Relaxed structures: Pm-3m Ba3SnO(111) on I41/amd Mo2N(100)

2 cells of Ba3SnO(111) on 3 of Mo2N(100), with [10-1] along [001]; the film is strained by +2.9% and −4.2% in the plane and +0.6% along its normal. The learned potential PET-MAD placed the film on the substrate, for up to three pairs of terminations. DFT then relaxed up to 6 Å on each side of the interface, with the rest of the substrate held and the rest of the film rigid, and the same atoms of each slab alone.

The interface (24 Ba, 72 Mo, 36 N, 8 O and 8 Sn atoms), relaxed in r2SCAN+rVV10:
148
Lattice="0 7.9133 0 -12.7657 0 0 0 0 38.4" pbc="T T F"
N -10.639 0.152 7.198
N -6.384 0.152 7.198
N -2.128 0.152 7.198
N -8.511 5.768 7.197
N -4.256 5.768 7.197
N -0.001 5.768 7.197
Mo -10.638 5.973 7.488
Mo -6.382 5.973 7.488
Mo -2.127 5.973 7.488
Mo -8.512 7.864 7.491
Mo -4.257 7.864 7.491
Mo -0.002 7.864 7.491
Mo -10.639 2.135 7.596
Mo -6.383 2.135 7.596
Mo -2.128 2.135 7.596
Mo -12.764 3.792 7.596
Mo -8.508 3.792 7.596
Mo -4.253 3.792 7.596
Mo -8.514 6.005 9.449
Mo -4.259 6.005 9.449
Mo -0.004 6.005 9.449
Mo -10.635 7.835 9.446
Mo -6.379 7.835 9.446
Mo -2.124 7.835 9.446
Mo -8.51 1.75 9.588
Mo -4.255 1.75 9.588
Mo 0.001 1.75 9.588
N -10.639 2.045 9.582
N -6.384 2.045 9.582
N -2.129 2.045 9.582
N -8.51 3.882 9.58
N -4.255 3.882 9.58
N 0 3.882 9.58
Mo -10.636 4.178 9.584
Mo -6.38 4.178 9.584
Mo -2.125 4.178 9.584
N -8.517 5.954 11.598
N -4.261 5.954 11.598
N -0.006 5.954 11.598
N -10.64 7.891 11.597
N -6.385 7.891 11.597
N -2.13 7.891 11.597
Mo -12.763 0.13 11.69
Mo -8.508 0.13 11.69
Mo -4.253 0.13 11.69
Mo -10.639 2.078 11.684
Mo -6.384 2.078 11.684
Mo -2.129 2.078 11.684
Mo -8.51 3.855 11.685
Mo -4.254 3.855 11.685
Mo 0.001 3.855 11.685
Mo -10.639 5.805 11.69
Mo -6.384 5.805 11.69
Mo -2.128 5.805 11.69
Mo -12.757 6.039 13.749
Mo -8.525 6.035 13.739
Mo -4.254 6.028 13.732
Mo -10.635 7.817 13.731
Mo -6.373 7.803 13.748
Mo -2.143 7.811 13.74
Mo -8.504 1.878 13.791
Mo -4.26 1.875 13.795
Mo -0.006 1.888 13.785
N -10.64 1.973 13.821
N -6.385 1.96 13.799
N -2.13 1.97 13.804
N -8.512 3.962 13.804
Mo -6.388 4.042 13.784
N -4.257 3.959 13.821
N -0.002 3.969 13.799
Mo -10.642 4.057 13.793
Mo -2.122 4.054 13.79
Mo -4.263 0.178 15.85
Mo -10.645 5.753 15.848
Mo -0.009 0.138 15.91
Mo -8.504 0.152 15.888
Mo -6.391 5.795 15.91
Mo -2.121 5.78 15.89
N -8.525 5.97 15.918
N -4.258 6.003 15.896
N 0 5.953 15.906
N -10.641 7.842 15.895
N -6.383 7.895 15.907
N -2.142 7.874 15.918
Mo -10.636 2.024 15.951
Mo -6.367 2.081 15.991
Mo -2.14 2.051 15.961
Mo -12.75 3.854 15.991
Mo -8.523 3.88 15.961
Mo -4.254 3.907 15.953
Mo -8.525 6.011 17.945
Mo -4.291 6.023 17.915
Mo -10.671 7.824 17.912
Mo -2.143 7.839 17.945
Mo -0.003 1.735 17.974
Mo -8.52 1.811 17.952
Mo -4.238 1.86 17.964
Mo -10.62 4.067 17.963
Mo -2.135 4.126 17.952
Mo -6.384 4.194 17.975
Mo -12.757 6.039 17.979
Mo -6.378 7.801 17.98
N -6.386 2.027 18.077
N -2.09 2.018 18.127
N -8.471 3.918 18.126
N -0.002 3.901 18.076
N -10.636 1.969 18.203
N -4.25 3.962 18.198
Sn -4.261 0.034 20.136
Sn -10.644 5.894 20.131
Ba -6.713 2.375 20.79
Ba -0.32 3.542 20.784
Ba -3.837 4.511 20.943
Ba -10.218 1.396 20.951
Ba -7.336 6.512 21.103
Ba -0.961 7.302 21.111
O -8.171 0.88 22.489
O -1.789 5.012 22.49
Sn -12.424 1.133 24.012
Sn -6.045 4.754 24.006
Ba -9.303 6.975 24.134
Ba -6.058 0.92 24.156
Ba -12.444 4.967 24.162
Ba -2.924 6.807 24.151
Ba -9.152 2.921 24.268
Ba -2.765 2.95 24.252
O -3.912 0.965 25.655
O -10.295 4.922 25.655
Sn -8.202 0.967 27.128
Sn -1.819 4.923 27.128
Ba -1.778 0.97 27.292
Ba -11.376 2.943 27.287
Ba -4.997 2.962 27.277
Ba -8.161 4.927 27.292
Ba -11.379 6.918 27.277
Ba -4.993 6.899 27.287
O -12.384 0.965 28.743
O -6.001 4.922 28.743
Sn -3.916 0.966 30.184
Sn -10.299 4.922 30.184
Ba -10.386 0.96 30.563
Ba -7.118 2.913 30.621
Ba -0.737 2.96 30.643
Ba -4.003 4.917 30.563
Ba -7.12 6.917 30.643
Ba -0.735 6.869 30.621
O -8.17 0.96 31.277
O -1.787 4.917 31.277

The strained slab of Pm-3m Ba3SnO(111) alone (24 Ba, 8 O and 8 Sn atoms), relaxed in r2SCAN+rVV10:
40
Lattice="0 7.9133 0 -12.7657 0 0 0 0 24" pbc="T T F"
Ba -7.203 2.91 6.836
Ba -0.822 6.871 6.838
Ba -10.243 0.731 6.853
Sn -3.879 0.996 6.929
Ba -0.564 2.996 6.853
Ba -3.861 4.688 6.852
Sn -10.26 4.952 6.93
Ba -6.949 6.948 6.856
O -8.146 0.914 8.171
O -1.763 4.872 8.169
Sn -12.396 0.9 9.676
Sn -6.013 4.854 9.676
Ba -6.029 0.996 10.007
Ba -9.283 2.912 10.02
Ba -2.794 2.854 10.036
Ba -12.412 4.953 10.007
Ba -9.176 6.812 10.039
Ba -2.901 6.867 10.021
O -3.902 0.927 11.519
O -10.285 4.884 11.519
Sn -8.192 0.929 12.992
Sn -1.809 4.886 12.992
Ba -4.986 2.924 13.14
Ba -11.369 6.88 13.14
Ba -1.768 0.932 13.155
Ba -11.366 2.905 13.151
Ba -8.151 4.889 13.155
Ba -4.983 6.861 13.151
O -12.374 0.927 14.607
O -5.991 4.884 14.607
Sn -3.906 0.928 16.048
Sn -10.289 4.884 16.048
Ba -10.375 0.922 16.427
Ba -3.993 4.879 16.427
Ba -7.108 2.875 16.485
Ba -0.727 2.922 16.506
Ba -0.725 6.831 16.485
Ba -7.11 6.879 16.506
O -8.16 0.922 17.141
O -1.777 4.879 17.141

The interface (24 Ba, 72 Mo, 36 N, 8 O and 8 Sn atoms), relaxed in r2SCAN+rVV10:
148
Lattice="0 7.9133 0 -12.7657 0 0 0 0 38.4" pbc="T T F"
N -10.639 0.152 7.623
N -6.384 0.152 7.623
N -2.128 0.152 7.623
N -8.511 5.768 7.622
N -4.256 5.768 7.622
N -0.001 5.768 7.622
Mo -10.638 5.973 7.914
Mo -6.382 5.973 7.914
Mo -2.127 5.973 7.914
Mo -8.512 7.864 7.917
Mo -4.257 7.864 7.917
Mo -0.002 7.864 7.917
Mo -10.639 2.135 8.022
Mo -6.383 2.135 8.022
Mo -2.128 2.135 8.022
Mo -12.764 3.792 8.021
Mo -8.508 3.792 8.021
Mo -4.253 3.792 8.021
Mo -8.514 6.005 9.875
Mo -4.259 6.005 9.875
Mo -0.004 6.005 9.875
Mo -10.635 7.835 9.872
Mo -6.379 7.835 9.872
Mo -2.124 7.835 9.872
Mo -8.51 1.75 10.014
Mo -4.255 1.75 10.014
Mo 0.001 1.75 10.014
N -10.639 2.045 10.008
N -6.384 2.045 10.008
N -2.129 2.045 10.008
N -8.51 3.882 10.006
N -4.255 3.882 10.006
N 0 3.882 10.006
Mo -10.636 4.178 10.01
Mo -6.38 4.178 10.01
Mo -2.125 4.178 10.01
N -8.517 5.954 12.023
N -4.261 5.954 12.023
N -0.006 5.954 12.023
N -10.64 7.891 12.023
N -6.385 7.891 12.023
N -2.13 7.891 12.023
Mo -12.763 0.13 12.116
Mo -8.508 0.13 12.116
Mo -4.253 0.13 12.116
Mo -10.639 2.078 12.11
Mo -6.384 2.078 12.11
Mo -2.129 2.078 12.11
Mo -8.51 3.855 12.111
Mo -4.254 3.855 12.111
Mo 0.001 3.855 12.111
Mo -10.639 5.805 12.115
Mo -6.384 5.805 12.115
Mo -2.128 5.805 12.115
Mo -0.002 1.848 14.184
Mo -8.51 1.891 14.203
Mo -4.255 1.872 14.21
N -10.642 1.992 14.217
N -6.385 2.017 14.237
N -2.126 1.988 14.243
N -12.764 3.92 14.215
N -8.503 3.971 14.223
Mo -10.62 4.069 14.174
Mo -6.385 4.096 14.214
Mo -2.138 4.069 14.204
Mo -8.509 6.049 14.175
Mo -4.253 6.03 14.183
Mo -0.001 6 14.156
Mo -10.639 7.828 14.155
Mo -2.133 7.824 14.173
Mo -6.364 7.856 14.172
N -4.261 3.951 14.251
Mo -10.607 5.758 16.227
Mo -8.506 0.153 16.298
Mo -4.257 0.161 16.277
Mo -0.018 0.16 16.271
Mo -0.005 3.861 16.343
Mo -6.386 5.777 16.303
Mo -2.143 5.755 16.281
N -12.762 5.954 16.283
N -8.505 5.956 16.339
N -10.643 7.872 16.295
N -6.382 7.859 16.309
N -2.128 7.861 16.35
Mo -10.64 2.031 16.371
Mo -6.424 2.037 16.413
Mo -2.139 2.022 16.385
Mo -8.508 3.86 16.41
Mo -4.251 3.905 16.42
N -4.255 5.977 16.393
Mo -2.087 3.822 18.335
Mo -10.653 3.944 18.283
Mo -12.681 6.087 18.267
Mo -10.656 7.71 18.284
Mo -6.375 7.876 18.327
Mo -4.274 2.048 18.369
Mo -6.393 4.166 18.417
Mo -8.5 6.301 18.444
Mo -2 7.648 18.396
N -10.688 1.849 18.544
Mo -0.026 1.936 18.468
Mo -8.565 2.049 18.451
N -0.005 4.038 18.497
N -8.555 4.205 18.491
Mo -4.318 6.217 18.485
N -2.214 1.731 18.627
N -6.408 2.046 18.576
N -4.191 4.129 18.599
O -2.901 6.688 19.982
O -8.694 2.237 20.497
Sn -6.594 6.188 20.658
Ba -10.26 0.572 21.292
Ba -6.522 1.834 21.318
Ba -9.543 4.427 21.296
Ba -3.692 4.535 21.316
Ba -0.438 6.2 21.349
Ba -3.191 0.808 21.358
Sn -0.287 2.652 21.509
O -4.579 2.546 23.146
O -10.988 6.439 23.065
Ba -5.826 4.503 24.332
Ba -11.846 4.4 24.432
Ba -12.182 0.428 24.496
Ba -2.416 2.76 24.528
Ba -8.866 6.667 24.514
Sn -8.782 2.397 24.65
Sn -2.474 6.418 24.592
Ba -5.431 0.637 24.708
O -0.317 2.475 26.139
O -6.7 6.432 26.139
Ba -10.944 2.485 27.643
Ba -4.561 6.441 27.643
Ba -7.771 0.466 27.659
Ba -1.37 0.536 27.667
Ba -1.388 4.422 27.659
Ba -7.753 4.492 27.667
Sn -4.6 2.472 27.881
Sn -10.983 6.428 27.881
O -8.852 2.468 29.519
O -2.469 6.424 29.519
Sn -0.343 2.479 30.709
Sn -6.726 6.435 30.709
Ba -9.922 0.518 30.799
Ba -3.534 0.465 30.8
Ba -6.705 2.457 30.761
Ba -9.917 4.422 30.8
Ba -3.539 4.474 30.799
Ba -0.322 6.414 30.761

The strained slab of Pm-3m Ba3SnO(111) alone (24 Ba, 8 O and 8 Sn atoms), relaxed in r2SCAN+rVV10:
40
Lattice="0 7.9133 0 -12.7657 0 0 0 0 24" pbc="T T F"
O -8.399 2.425 6.864
O -2.007 6.391 6.862
Ba -6.157 2.171 7.058
Ba -12.534 6.106 7.051
Ba -9.722 0.615 7.563
Ba -3.339 4.597 7.611
Ba -2.949 0.415 7.851
Ba -9.341 4.348 7.895
Sn -0.136 2.585 7.953
Sn -6.523 6.534 7.95
O -4.539 2.502 9.272
O -10.921 6.458 9.269
Ba -12.113 0.487 10.654
Ba -5.59 0.553 10.718
Ba -5.734 4.439 10.667
Ba -11.976 4.517 10.728
Ba -2.48 2.681 10.89
Ba -8.863 6.657 10.886
Sn -8.829 2.468 11.087
Sn -2.448 6.428 11.082
O -0.326 2.51 12.474
O -6.709 6.467 12.474
Ba -7.78 0.5 13.995
Ba -1.379 0.571 14.003
Ba -10.953 2.519 13.979
Ba -7.762 4.527 14.003
Ba -1.397 4.457 13.995
Ba -4.571 6.476 13.979
Sn -4.609 2.507 14.217
Sn -10.992 6.463 14.217
O -8.861 2.502 15.854
O -2.478 6.459 15.854
Sn -0.352 2.514 17.045
Sn -6.735 6.47 17.045
Ba -3.543 0.5 17.135
Ba -9.931 0.552 17.134
Ba -6.714 2.492 17.097
Ba -9.926 4.456 17.135
Ba -3.548 4.509 17.134
Ba -0.331 6.449 17.097
